Relaxed surfaces of FeBO3 (R-3c)

Miller indices refer to the conventional cell with roughly a = 4.6 Å, c = 14.5 Å. A slab's termination, or an adsorbate's site, needn't be the most stable one. Unless it was free, the lattice is the bulk crystal's, which may come from another functional.

A (10-14) slab with H2O added as an adsorbate (12 B, 12 Fe, 2 H and 37 O atoms), relaxed in r2SCAN+U with the first 20 atoms held:
63
Lattice="4.6331 7.2178 0 -4.6331 7.2178 0 0 0 21.1278" pbc="T T F"
O 0.791 1.516 5.866
O -0.802 5.124 5.866
O 0.792 8.734 5.866
O -0.802 12.344 5.866
O -1.345 2.412 6.501
O -3.298 6.022 6.5
O 1.335 6.021 6.501
O -1.345 9.63 6.5
B 0.05 2.408 6.556
B -0.061 6.017 6.556
B 0.05 9.626 6.555
B -0.06 13.235 6.556
Fe -2.247 4.244 6.706
Fe 2.387 4.245 6.706
Fe -2.397 7.854 6.706
Fe 2.236 7.853 6.706
O 0.691 3.338 7.395
O -0.701 6.947 7.395
O 3.932 6.947 7.395
O 0.691 10.556 7.394
O -1.624 4.526 8.547
O -3.021 8.112 8.55
O 1.625 8.122 8.535
O -1.634 11.741 8.558
O -0.944 1.805 9.306
Fe 0.011 3.605 9.287
B -2.331 5.416 9.315
O 0.931 5.404 9.327
B 2.301 5.418 9.346
Fe 0.017 7.234 9.348
Fe 4.59 7.207 9.306
B -2.317 9.008 9.313
O -0.952 9.02 9.327
B 2.32 9.029 9.296
Fe -0.015 10.829 9.309
O 0.935 12.64 9.312
O 1.618 9.942 10.039
O 1.623 2.682 10.099
O -1.631 6.305 10.107
O 2.992 6.314 10.12
O -0.713 3.85 11.201
O -3.96 7.512 11.237
O 0.715 7.51 11.174
O -0.704 11.116 11.233
Fe -2.328 6.613 11.88
Fe -2.306 10.102 11.919
Fe 2.194 10.194 11.883
Fe 2.327 6.608 12.032
B 0.041 1.232 12.086
B -0.01 4.652 12.052
O 1.351 4.712 12.123
B -0.076 12.055 12.075
O 1.328 12.085 12.114
O 3.288 8.451 12.163
B 0.174 8.226 12.339
O -1.308 8.251 12.308
O 0.74 9.458 12.707
O 0.822 2.094 12.773
O -0.817 12.919 12.794
O -0.806 5.484 12.865
H -0.198 6.11 13.373
O 0.806 7.224 13.464
H 1.034 7.737 14.246

A (10-14) slab with H2O added as an adsorbate (12 B, 12 Fe, 2 H and 37 O atoms), relaxed in r2SCAN+U with the first 20 atoms held:
63
Lattice="4.6331 7.2178 0 -4.6331 7.2178 0 0 0 21.1278" pbc="T T F"
O 0.791 1.516 5.866
O -0.802 5.124 5.866
O 0.792 8.734 5.866
O -0.802 12.344 5.866
O -1.345 2.412 6.501
O -3.298 6.022 6.5
O 1.335 6.021 6.501
O -1.345 9.63 6.5
B 0.05 2.408 6.556
B -0.061 6.017 6.556
B 0.05 9.626 6.555
B -0.06 13.235 6.556
Fe -2.247 4.244 6.706
Fe 2.387 4.245 6.706
Fe -2.397 7.854 6.706
Fe 2.236 7.853 6.706
O 0.691 3.338 7.395
O -0.701 6.947 7.395
O 3.932 6.947 7.395
O 0.691 10.556 7.394
O -1.636 4.515 8.54
O -3.014 8.124 8.546
O -1.623 11.72 8.55
O 1.621 8.139 8.557
O -0.944 1.805 9.32
Fe -0.016 3.609 9.307
B -2.336 5.412 9.309
O 0.94 5.415 9.301
B 2.307 5.406 9.306
Fe 0.003 7.22 9.301
Fe 4.618 7.223 9.299
B -2.31 9.022 9.311
O -0.944 9.023 9.315
B 2.316 9.036 9.346
Fe 0.02 10.814 9.329
O 0.93 12.631 9.319
O 1.618 2.699 10.082
O -1.633 6.317 10.068
O 3.005 6.308 10.075
O 1.628 9.925 10.127
O -0.696 3.917 11.182
O -3.936 7.496 11.227
O 0.667 7.474 11.228
O -0.713 11.099 11.255
Fe -2.264 6.573 11.892
Fe 2.375 6.583 11.905
Fe -2.397 10.186 11.902
B -0.055 4.829 12.015
B 0.034 1.181 12.062
O 1.335 4.797 12.118
O -1.382 8.402 12.111
B 0.019 8.4 12.066
O 3.278 8.377 12.1
Fe 2.236 10.194 12.075
B -0.08 12.04 12.09
O 1.313 12.049 12.151
O 0.747 2.088 12.788
O -0.792 5.706 12.754
O 0.741 9.276 12.78
O -0.827 12.928 12.778
H -0.544 2.856 13.75
O -1.427 3.28 13.9
H -1.258 4.237 13.977

A (10-14) slab with NH3 added as an adsorbate (12 B, 12 Fe, 3 H, 1 N and 36 O atoms), relaxed in r2SCAN+U with the first 20 atoms held:
64
Lattice="4.6331 7.2178 0 -4.6331 7.2178 0 0 0 21.1278" pbc="T T F"
O 0.791 1.516 5.866
O -0.802 5.124 5.866
O 0.792 8.734 5.866
O -0.802 12.344 5.866
O -1.345 2.412 6.501
O -3.298 6.022 6.5
O 1.335 6.021 6.501
O -1.345 9.63 6.5
B 0.05 2.408 6.556
B -0.061 6.017 6.556
B 0.05 9.626 6.555
B -0.06 13.235 6.556
Fe -2.247 4.244 6.706
Fe 2.387 4.245 6.706
Fe -2.397 7.854 6.706
Fe 2.236 7.853 6.706
O 0.691 3.338 7.395
O -0.701 6.947 7.395
O 3.932 6.947 7.395
O 0.691 10.556 7.394
O -1.63 4.516 8.545
O -3.021 8.111 8.549
O 1.624 8.12 8.541
O -1.632 11.748 8.558
O -0.943 1.805 9.314
Fe 0.003 3.614 9.299
B -2.333 5.415 9.309
O 0.934 5.416 9.324
B 2.307 5.428 9.347
Fe 0.006 7.217 9.314
Fe 4.603 7.207 9.329
B -2.316 9.013 9.306
O -0.949 9.022 9.306
B 2.324 9.02 9.306
Fe -0.014 10.831 9.3
O 0.934 12.633 9.314
O 1.617 2.698 10.074
O -1.628 6.311 10.079
O 2.996 6.318 10.127
O 1.619 9.925 10.063
O -0.704 3.882 11.218
O 0.685 7.515 11.209
O -0.688 11.093 11.225
O -3.931 7.493 11.254
Fe -2.243 6.577 11.901
Fe -2.387 10.192 11.899
Fe 2.248 10.188 11.885
B 0.049 8.438 12.041
B 0.073 1.218 12.088
B -0.054 4.788 12.065
O 1.336 4.763 12.117
Fe 2.376 6.6 12.07
O -1.345 8.409 12.134
O 3.314 8.452 12.144
B -0.039 12.011 12.069
O 1.361 12.015 12.106
O 0.819 2.098 12.79
O -0.788 5.678 12.783
O 0.782 9.332 12.751
O -0.76 12.875 12.803
H 0.632 6.469 14.007
N 1.571 6.873 14.028
H 1.513 7.851 14.288
H 2.15 6.363 14.684

A (10-14) slab (12 B, 12 Fe and 36 O atoms), relaxed in r2SCAN+U with the first 20 atoms held:
60
Lattice="4.6331 7.2178 0 -4.6331 7.2178 0 0 0 21.1278" pbc="T T F"
O 0.791 1.516 5.866
O -0.802 5.124 5.866
O 0.792 8.734 5.866
O -0.802 12.344 5.866
O -1.345 2.412 6.501
O -3.298 6.022 6.5
O 1.335 6.021 6.501
O -1.345 9.63 6.5
B 0.05 2.408 6.556
B -0.061 6.017 6.556
B 0.05 9.626 6.555
B -0.06 13.235 6.556
Fe -2.247 4.244 6.706
Fe 2.387 4.245 6.706
Fe -2.397 7.854 6.706
Fe 2.236 7.853 6.706
O 0.691 3.338 7.395
O -0.701 6.947 7.395
O 3.932 6.947 7.395
O 0.691 10.556 7.394
O -1.63 4.516 8.548
O -3.012 8.125 8.548
O 1.62 8.125 8.547
O -1.63 11.734 8.548
O -0.944 1.807 9.314
Fe -0.005 3.612 9.314
B -2.331 5.416 9.314
O 0.935 5.417 9.314
B 2.302 5.417 9.314
Fe -0.004 7.221 9.314
Fe 4.629 7.221 9.314
B -2.312 9.025 9.314
O -0.944 9.026 9.314
B 2.321 9.025 9.314
Fe -0.005 10.83 9.314
O 0.935 12.634 9.314
O 1.62 2.708 10.08
O -1.629 6.316 10.08
O 3.003 6.317 10.08
O 1.62 9.925 10.08
O -0.701 3.887 11.233
O -3.941 7.496 11.233
O 0.692 7.496 11.232
O -0.701 11.104 11.233
Fe -2.245 6.588 11.923
Fe 2.388 6.588 11.923
Fe -2.397 10.196 11.922
Fe 2.237 10.196 11.923
B 0.051 1.207 12.072
B -0.06 4.816 12.071
O 1.336 4.811 12.127
O -1.344 8.42 12.127
B 0.051 8.425 12.071
O 3.289 8.42 12.128
B -0.059 12.034 12.072
O 1.336 12.029 12.128
O 0.792 2.1 12.761
O -0.8 5.71 12.761
O 0.793 9.317 12.761
O -0.8 12.927 12.761
